Relaxed structures: P-3m1 MgBe2N2(0001) on I-42d CuGaS2(101)

8 cells of MgBe2N2(0001) on 2 of CuGaS2(101), with [1-100] along [010]; the film is strained by +4.3% and −0.1% in the plane and −0.5% along its normal. The learned potential PET-MAD placed the film on the substrate, for up to three pairs of terminations. DFT then relaxed up to 6 Å on each side of the interface, with the rest of the substrate held and the rest of the film rigid, and the same atoms of each slab alone.

The interface (64 Be, 20 Cu, 20 Ga, 32 Mg, 64 N and 40 S atoms), relaxed in r2SCAN+rVV10:
240
Lattice="5.3055 0 0 0 11.7306 0 0 0 57.6" pbc="T T F"
S 3.98 5.031 7.152
S 1.327 10.896 7.152
S 1.266 2.735 8.139
S 3.919 8.601 8.139
Ga 2.272 0.771 8.278
Ga 4.925 6.636 8.278
Ga 2.645 4.394 8.832
Ga 5.298 10.259 8.832
S 4.054 0.371 9.56
S 1.401 6.236 9.56
Cu 0.099 2.175 10.02
Cu 2.752 8.04 10.02
S 3.967 3.873 10.662
S 1.314 9.738 10.662
Cu 5.272 5.646 11.243
Cu 2.62 11.511 11.243
S 1.327 1.569 11.855
S 3.98 7.435 11.855
Ga 2.653 3.332 12.444
Ga 0 9.197 12.444
S 1.324 5.098 13.036
S 3.977 10.964 13.036
Ga 0 0.999 13.627
Ga 2.653 6.865 13.627
S 3.979 2.767 14.221
S 1.326 8.632 14.221
Cu 0 4.532 14.81
Cu 2.653 10.397 14.81
S 1.329 0.433 15.402
S 3.982 6.298 15.402
Cu 2.653 2.199 15.993
Cu 0 8.065 15.993
S 1.326 3.964 16.582
S 3.979 9.83 16.582
Ga 2.653 5.732 17.176
Ga 0 11.597 17.176
S 3.977 1.633 17.767
S 1.324 7.498 17.767
Ga 0 3.399 18.359
Ga 2.653 9.264 18.359
S 3.979 5.166 18.953
S 1.326 11.032 18.953
Cu 2.653 1.066 19.542
Cu 0 6.931 19.542
S 1.329 2.832 20.133
S 3.982 8.698 20.133
Cu 2.653 4.599 20.725
Cu 0 10.464 20.725
S 3.979 0.499 21.314
S 1.326 6.364 21.314
Ga 0 2.266 21.908
Ga 2.653 8.131 21.908
S 3.977 4.032 22.499
S 1.324 9.898 22.499
Ga 0 5.798 23.091
Ga 2.653 11.664 23.091
S 1.326 1.701 23.684
S 3.979 7.566 23.684
Cu 2.653 3.466 24.274
Cu 0 9.331 24.274
S 1.34 5.229 24.852
S 4.003 11.103 24.869
Cu 2.653 6.988 25.449
Cu 0.015 1.143 25.481
S 3.978 2.904 26.042
S 1.355 8.789 25.986
Ga 0.022 4.639 26.621
Ga 2.678 10.519 26.641
S 1.405 0.581 27.213
S 4.046 6.451 27.163
Ga 0.049 8.242 27.758
Ga 2.734 2.332 27.897
S 1.381 4.137 28.412
S 3.957 9.929 28.479
Cu 5.051 0.128 28.569
Cu 2.471 6.088 28.628
S 4.088 1.831 29.593
S 1.128 7.579 29.555
Cu 0.04 3.692 30.138
Cu 2.894 8.839 30.107
Be 3.662 1.24 31.699
Be 0.945 8.512 31.712
Be 3.626 4.151 31.847
Be 1.06 5.645 31.823
Be 3.805 10.084 31.825
Be 1.149 2.607 31.897
Be 3.771 7.044 31.863
Be 1.107 11.496 31.851
N 0.177 4.147 32.081
N 2.925 8.554 32.117
N 2.833 5.623 32.19
N 0.224 10.025 32.18
N 2.87 11.486 32.196
N 0.271 1.21 32.261
N 2.828 2.71 32.29
N 0.177 7.054 32.313
Mg 4.634 2.646 33.605
Mg 1.976 7.09 33.615
Mg 4.684 8.562 33.645
Mg 2.009 10.012 33.585
Mg 4.663 11.512 33.615
Mg 2.029 1.203 33.66
Mg 2.022 4.149 33.678
Mg 4.652 5.623 33.664
N 3.808 1.218 35.039
N 1.151 2.69 35.041
N 3.812 4.154 35.03
N 1.151 5.611 35.031
N 3.799 7.087 35.035
N 1.163 8.552 35.024
N 3.811 10.014 35.025
N 1.161 11.48 35.039
Be 0.276 1.219 35.512
Be 2.933 2.681 35.517
Be 0.272 4.14 35.517
Be 2.926 5.628 35.517
Be 0.277 7.086 35.511
Be 2.928 8.553 35.508
Be 0.284 10.027 35.506
Be 2.929 11.473 35.51
Be 3.817 1.218 36.785
Be 1.164 2.685 36.785
Be 3.817 4.151 36.785
Be 1.164 5.617 36.785
Be 3.817 7.084 36.785
Be 1.164 8.55 36.785
Be 3.817 10.016 36.785
Be 1.164 11.483 36.785
N 0.282 1.219 37.269
N 2.935 2.685 37.269
N 0.282 4.152 37.269
N 2.935 5.618 37.269
N 0.282 7.084 37.269
N 2.935 8.551 37.269
N 0.282 10.017 37.269
N 2.935 11.483 37.269
Mg 2.052 1.219 38.661
Mg 4.704 2.685 38.661
Mg 2.052 4.151 38.661
Mg 4.704 5.618 38.661
Mg 2.052 7.084 38.661
Mg 4.704 8.55 38.661
Mg 2.052 10.017 38.661
Mg 4.704 11.483 38.661
N 3.823 1.218 40.053
N 1.17 2.685 40.053
N 3.823 4.151 40.053
N 1.17 5.617 40.053
N 3.823 7.084 40.053
N 1.17 8.55 40.053
N 3.823 10.016 40.053
N 1.17 11.483 40.053
Be 0.288 1.219 40.537
Be 2.941 2.685 40.537
Be 0.288 4.152 40.537
Be 2.941 5.618 40.537
Be 0.288 7.084 40.537
Be 2.941 8.551 40.537
Be 0.288 10.017 40.537
Be 2.941 11.483 40.537
Be 3.817 1.218 41.815
Be 1.164 2.685 41.815
Be 3.817 4.151 41.815
Be 1.164 5.617 41.815
Be 3.817 7.084 41.815
Be 1.164 8.55 41.815
Be 3.817 10.016 41.815
Be 1.164 11.483 41.815
N 0.282 1.219 42.299
N 2.935 2.685 42.299
N 0.282 4.152 42.299
N 2.935 5.618 42.299
N 0.282 7.084 42.299
N 2.935 8.551 42.299
N 0.282 10.017 42.299
N 2.935 11.483 42.299
Mg 2.052 1.219 43.691
Mg 4.704 2.685 43.691
Mg 2.052 4.151 43.691
Mg 4.704 5.618 43.691
Mg 2.052 7.084 43.691
Mg 4.704 8.55 43.691
Mg 2.052 10.017 43.691
Mg 4.704 11.483 43.691
N 3.823 1.218 45.083
N 1.17 2.685 45.083
N 3.823 4.151 45.083
N 1.17 5.617 45.083
N 3.823 7.084 45.083
N 1.17 8.55 45.083
N 3.823 10.016 45.083
N 1.17 11.483 45.083
Be 0.288 1.219 45.567
Be 2.941 2.685 45.567
Be 0.288 4.152 45.567
Be 2.941 5.618 45.567
Be 0.288 7.084 45.567
Be 2.941 8.551 45.567
Be 0.288 10.017 45.567
Be 2.941 11.483 45.567
Be 3.833 1.22 46.836
Be 1.18 2.686 46.836
Be 3.833 4.152 46.836
Be 1.18 5.619 46.836
Be 3.833 7.085 46.836
Be 1.18 8.551 46.836
Be 3.833 10.018 46.836
Be 1.18 11.484 46.836
N 0.304 1.22 47.311
N 2.957 2.686 47.311
N 0.304 4.152 47.311
N 2.957 5.619 47.311
N 0.304 7.085 47.311
N 2.957 8.552 47.311
N 0.304 10.018 47.311
N 2.957 11.484 47.311
Mg 2.106 1.22 48.709
Mg 4.759 2.686 48.709
Mg 2.106 4.152 48.709
Mg 4.759 5.619 48.709
Mg 2.106 7.085 48.709
Mg 4.759 8.551 48.709
Mg 2.106 10.018 48.709
Mg 4.759 11.484 48.709
N 3.906 1.218 50.152
N 1.253 2.685 50.152
N 3.906 4.151 50.152
N 1.253 5.617 50.152
N 3.906 7.084 50.152
N 1.253 8.55 50.152
N 3.906 10.016 50.152
N 1.253 11.483 50.152
Be 0.385 1.219 50.495
Be 3.037 2.686 50.495
Be 0.385 4.152 50.495
Be 3.037 5.618 50.495
Be 0.385 7.085 50.495
Be 3.037 8.551 50.495
Be 0.385 10.017 50.495
Be 3.037 11.483 50.495

The strained slab of P-3m1 MgBe2N2(0001) alone (64 Be, 32 Mg and 64 N atoms), relaxed in r2SCAN+rVV10:
160
Lattice="5.3055 0 0 0 11.7306 0 0 0 32" pbc="T T F"
Be 3.738 1.224 6.675
Be 1.085 2.69 6.675
Be 3.738 4.156 6.675
Be 1.085 5.623 6.675
Be 3.737 7.089 6.675
Be 1.085 8.555 6.675
Be 3.737 10.022 6.675
Be 1.085 11.488 6.675
N 0.217 1.224 7.014
N 2.87 2.69 7.014
N 0.217 4.157 7.014
N 2.87 5.622 7.014
N 0.217 7.089 7.013
N 2.87 8.555 7.013
N 0.217 10.021 7.013
N 2.87 11.488 7.014
Mg 2.021 1.224 8.46
Mg 4.674 2.69 8.46
Mg 2.021 4.156 8.46
Mg 4.674 5.622 8.46
Mg 2.021 7.089 8.46
Mg 4.674 8.555 8.46
Mg 2.021 10.021 8.46
Mg 4.674 11.488 8.46
N 3.82 1.224 9.857
N 1.167 2.69 9.857
N 3.82 4.156 9.857
N 1.167 5.622 9.857
N 3.82 7.089 9.857
N 1.167 8.555 9.857
N 3.82 10.021 9.857
N 1.167 11.488 9.857
Be 0.288 1.223 10.338
Be 2.941 2.69 10.338
Be 0.288 4.156 10.338
Be 2.941 5.622 10.338
Be 0.288 7.089 10.338
Be 2.941 8.555 10.338
Be 0.288 10.021 10.338
Be 2.941 11.488 10.338
Be 3.828 1.223 11.609
Be 1.175 2.689 11.609
Be 3.828 4.156 11.609
Be 1.175 5.622 11.609
Be 3.828 7.088 11.609
Be 1.175 8.555 11.609
Be 3.828 10.021 11.609
Be 1.175 11.487 11.609
N 0.294 1.224 12.093
N 2.947 2.69 12.093
N 0.294 4.156 12.093
N 2.947 5.623 12.093
N 0.294 7.089 12.093
N 2.947 8.555 12.093
N 0.294 10.022 12.093
N 2.947 11.488 12.093
Mg 2.063 1.224 13.486
Mg 4.716 2.69 13.486
Mg 2.063 4.156 13.486
Mg 4.716 5.622 13.486
Mg 2.063 7.089 13.486
Mg 4.716 8.555 13.486
Mg 2.063 10.021 13.486
Mg 4.716 11.488 13.486
N 3.834 1.223 14.877
N 1.181 2.689 14.877
N 3.834 4.156 14.877
N 1.181 5.622 14.877
N 3.834 7.089 14.877
N 1.181 8.555 14.877
N 3.834 10.021 14.877
N 1.181 11.488 14.877
Be 0.3 1.224 15.361
Be 2.953 2.69 15.361
Be 0.3 4.157 15.361
Be 2.953 5.623 15.361
Be 0.3 7.089 15.361
Be 2.953 8.556 15.361
Be 0.3 10.022 15.361
Be 2.953 11.488 15.361
Be 3.828 1.223 16.639
Be 1.175 2.689 16.639
Be 3.828 4.156 16.639
Be 1.175 5.622 16.639
Be 3.828 7.088 16.639
Be 1.175 8.555 16.639
Be 3.828 10.021 16.639
Be 1.175 11.487 16.639
N 0.294 1.224 17.123
N 2.947 2.69 17.123
N 0.294 4.156 17.123
N 2.947 5.623 17.123
N 0.294 7.089 17.123
N 2.947 8.555 17.123
N 0.294 10.022 17.123
N 2.947 11.488 17.123
Mg 2.063 1.224 18.515
Mg 4.716 2.69 18.515
Mg 2.063 4.156 18.515
Mg 4.716 5.622 18.515
Mg 2.063 7.089 18.515
Mg 4.716 8.555 18.515
Mg 2.063 10.021 18.515
Mg 4.716 11.488 18.515
N 3.834 1.223 19.907
N 1.181 2.689 19.907
N 3.834 4.156 19.907
N 1.181 5.622 19.907
N 3.834 7.089 19.907
N 1.181 8.555 19.907
N 3.834 10.021 19.907
N 1.181 11.488 19.907
Be 0.3 1.224 20.391
Be 2.953 2.69 20.391
Be 0.3 4.157 20.391
Be 2.953 5.623 20.391
Be 0.3 7.089 20.391
Be 2.953 8.556 20.391
Be 0.3 10.022 20.391
Be 2.953 11.488 20.391
Be 3.845 1.225 21.66
Be 1.192 2.691 21.66
Be 3.845 4.157 21.66
Be 1.192 5.624 21.66
Be 3.845 7.09 21.66
Be 1.192 8.556 21.66
Be 3.845 10.023 21.66
Be 1.192 11.489 21.66
N 0.315 1.225 22.136
N 2.968 2.691 22.136
N 0.315 4.157 22.136
N 2.968 5.624 22.136
N 0.315 7.09 22.136
N 2.968 8.556 22.136
N 0.315 10.023 22.136
N 2.968 11.489 22.136
Mg 2.118 1.224 23.534
Mg 4.77 2.691 23.534
Mg 2.118 4.157 23.534
Mg 4.77 5.623 23.534
Mg 2.118 7.09 23.534
Mg 4.77 8.556 23.534
Mg 2.118 10.022 23.534
Mg 4.77 11.489 23.534
N 3.917 1.223 24.977
N 1.265 2.689 24.977
N 3.917 4.156 24.977
N 1.265 5.622 24.977
N 3.917 7.088 24.977
N 1.265 8.555 24.977
N 3.917 10.021 24.977
N 1.265 11.487 24.977
Be 0.396 1.224 25.32
Be 3.049 2.69 25.32
Be 0.396 4.157 25.32
Be 3.049 5.623 25.32
Be 0.396 7.089 25.32
Be 3.049 8.556 25.32
Be 0.396 10.022 25.32
Be 3.049 11.488 25.32

The interface (64 Be, 20 Cu, 20 Ga, 32 Mg, 64 N and 40 S atoms), relaxed in r2SCAN+rVV10:
240
Lattice="5.3055 0 0 0 11.7306 0 0 0 57.6" pbc="T T F"
S 3.659 1.563 7.178
S 1.006 7.428 7.178
Cu 5.232 0.267 7.733
Cu 2.58 6.132 7.733
Cu 5.001 2.854 8.385
Cu 2.348 8.719 8.385
S 4.074 4.95 8.685
S 1.421 10.816 8.685
Ga 2.738 0.956 9.136
Ga 0.085 6.821 9.136
S 1.361 2.685 9.841
S 4.013 8.55 9.841
Ga 2.645 4.486 10.431
Ga 5.298 10.351 10.431
S 3.971 0.38 11.015
S 1.318 6.245 11.015
Cu 0.001 2.138 11.592
Cu 2.654 8.004 11.592
S 3.982 3.899 12.192
S 1.329 9.764 12.192
Cu 0 5.665 12.783
Cu 2.653 11.53 12.783
S 1.326 1.565 13.373
S 3.979 7.43 13.373
Ga 2.653 3.332 13.966
Ga 0 9.197 13.966
S 1.324 5.098 14.558
S 3.977 10.964 14.558
Ga 0 0.999 15.149
Ga 2.653 6.865 15.149
S 3.979 2.767 15.743
S 1.326 8.632 15.743
Cu 0 4.532 16.332
Cu 2.653 10.397 16.332
S 1.329 0.433 16.924
S 3.982 6.298 16.924
Cu 2.653 2.199 17.515
Cu 0 8.065 17.515
S 1.326 3.964 18.104
S 3.979 9.83 18.104
Ga 2.653 5.732 18.698
Ga 0 11.597 18.698
S 3.977 1.633 19.29
S 1.324 7.498 19.29
Ga 0 3.399 19.881
Ga 2.653 9.264 19.881
S 3.979 5.166 20.475
S 1.326 11.032 20.475
Cu 2.653 1.066 21.064
Cu 0 6.931 21.064
S 1.329 2.832 21.655
S 3.982 8.698 21.655
Cu 2.653 4.599 22.247
Cu 0 10.464 22.247
S 3.979 0.499 22.836
S 1.326 6.364 22.836
Ga 0 2.266 23.43
Ga 2.653 8.131 23.43
S 3.977 4.032 24.021
S 1.324 9.898 24.021
Ga 0.019 5.777 24.586
Ga 2.646 11.683 24.602
S 1.333 1.713 25.22
S 4.004 7.544 25.181
Cu 5.287 9.333 25.809
Cu 2.725 3.434 25.882
S 1.323 5.209 26.34
S 4 11.143 26.352
Cu 0.062 1.149 27.038
Cu 2.744 6.884 26.978
S 1.513 8.766 27.401
S 3.972 2.817 27.723
Ga 5.278 4.633 28.105
Ga 2.612 10.69 28.122
Ga 5.02 8.293 28.568
S 3.974 6.386 28.841
S 1.317 0.616 28.879
Ga 2.623 2.371 29.637
S 1.574 4.415 29.624
S 4.142 10.001 29.628
N 2.953 2.066 31.58
Be 3.831 0.529 31.737
Be 1.147 4.964 31.66
Be 3.774 9.377 31.69
Be 1.003 2.025 31.76
Be 3.893 3.576 31.802
Be 3.842 6.437 31.78
Be 1.192 7.905 31.832
Be 1.164 10.838 31.824
N 0.262 0.582 32.211
N 3.016 4.954 32.246
N 0.311 6.445 32.156
N 2.95 7.9 32.169
N 0.346 9.376 32.207
N 2.917 10.9 32.237
N 0.267 3.458 32.266
Mg 2.053 3.598 33.6
Mg 4.758 4.997 33.602
Mg 2.101 6.434 33.574
Mg 4.74 7.919 33.57
Mg 2.104 9.357 33.602
Mg 4.714 10.813 33.584
Mg 2.055 0.501 33.653
Mg 4.84 2.035 33.694
N 3.893 0.583 35
N 1.266 2.038 34.993
N 3.896 3.496 35.007
N 1.244 4.976 35.017
N 3.903 6.441 35.019
N 1.249 7.905 35.017
N 3.896 9.374 35.013
N 1.241 10.836 35.029
Be 0.365 0.546 35.503
Be 3.019 2.048 35.484
Be 0.369 3.529 35.497
Be 3.024 4.985 35.488
Be 0.366 6.453 35.485
Be 3.018 7.899 35.486
Be 0.366 9.364 35.485
Be 3.019 10.823 35.496
Be 3.907 0.574 36.764
Be 1.255 2.04 36.764
Be 3.907 3.506 36.764
Be 1.255 4.973 36.764
Be 3.907 6.439 36.764
Be 1.255 7.905 36.764
Be 3.907 9.371 36.764
Be 1.255 10.838 36.764
N 0.373 0.574 37.248
N 3.026 2.041 37.248
N 0.373 3.507 37.248
N 3.026 4.973 37.248
N 0.373 6.439 37.248
N 3.026 7.906 37.248
N 0.373 9.372 37.248
N 3.026 10.838 37.248
Mg 2.142 0.574 38.64
Mg 4.795 2.04 38.64
Mg 2.142 3.507 38.64
Mg 4.795 4.973 38.64
Mg 2.142 6.439 38.64
Mg 4.795 7.906 38.64
Mg 2.142 9.372 38.64
Mg 4.795 10.838 38.64
N 3.913 0.574 40.032
N 1.261 2.04 40.032
N 3.913 3.506 40.032
N 1.261 4.973 40.032
N 3.913 6.439 40.032
N 1.261 7.905 40.032
N 3.913 9.372 40.032
N 1.261 10.838 40.032
Be 0.379 0.574 40.516
Be 3.032 2.041 40.516
Be 0.379 3.507 40.516
Be 3.032 4.973 40.516
Be 0.379 6.439 40.516
Be 3.032 7.906 40.516
Be 0.379 9.372 40.516
Be 3.032 10.838 40.516
Be 3.907 0.574 41.794
Be 1.255 2.04 41.794
Be 3.907 3.506 41.794
Be 1.255 4.973 41.794
Be 3.907 6.439 41.794
Be 1.255 7.905 41.794
Be 3.907 9.371 41.794
Be 1.255 10.838 41.794
N 0.373 0.574 42.278
N 3.026 2.041 42.278
N 0.373 3.507 42.278
N 3.026 4.973 42.278
N 0.373 6.439 42.278
N 3.026 7.906 42.278
N 0.373 9.372 42.278
N 3.026 10.838 42.278
Mg 2.142 0.574 43.67
Mg 4.795 2.04 43.67
Mg 2.142 3.507 43.67
Mg 4.795 4.973 43.67
Mg 2.142 6.439 43.67
Mg 4.795 7.906 43.67
Mg 2.142 9.372 43.67
Mg 4.795 10.838 43.67
N 3.913 0.574 45.062
N 1.261 2.04 45.062
N 3.913 3.506 45.062
N 1.261 4.973 45.062
N 3.913 6.439 45.062
N 1.261 7.905 45.062
N 3.913 9.372 45.062
N 1.261 10.838 45.062
Be 0.379 0.574 45.546
Be 3.032 2.041 45.546
Be 0.379 3.507 45.546
Be 3.032 4.973 45.546
Be 0.379 6.439 45.546
Be 3.032 7.906 45.546
Be 0.379 9.372 45.546
Be 3.032 10.838 45.546
Be 3.924 0.575 46.815
Be 1.271 2.041 46.815
Be 3.924 3.508 46.815
Be 1.271 4.974 46.815
Be 3.924 6.44 46.815
Be 1.271 7.907 46.815
Be 3.924 9.373 46.815
Be 1.271 10.839 46.815
N 0.395 0.575 47.29
N 3.047 2.041 47.29
N 0.395 3.508 47.29
N 3.047 4.974 47.29
N 0.395 6.44 47.29
N 3.047 7.907 47.29
N 0.395 9.373 47.29
N 3.047 10.839 47.29
Mg 2.197 0.575 48.689
Mg 4.85 2.041 48.689
Mg 2.197 3.507 48.689
Mg 4.85 4.974 48.689
Mg 2.197 6.44 48.689
Mg 4.85 7.907 48.689
Mg 2.197 9.373 48.689
Mg 4.85 10.839 48.689
N 3.997 0.574 50.131
N 1.344 2.04 50.131
N 3.997 3.506 50.131
N 1.344 4.973 50.131
N 3.997 6.439 50.131
N 1.344 7.905 50.131
N 3.997 9.371 50.131
N 1.344 10.838 50.131
Be 0.475 0.575 50.474
Be 3.128 2.041 50.474
Be 0.475 3.507 50.474
Be 3.128 4.973 50.474
Be 0.475 6.44 50.474
Be 3.128 7.906 50.474
Be 0.475 9.372 50.474
Be 3.128 10.839 50.474
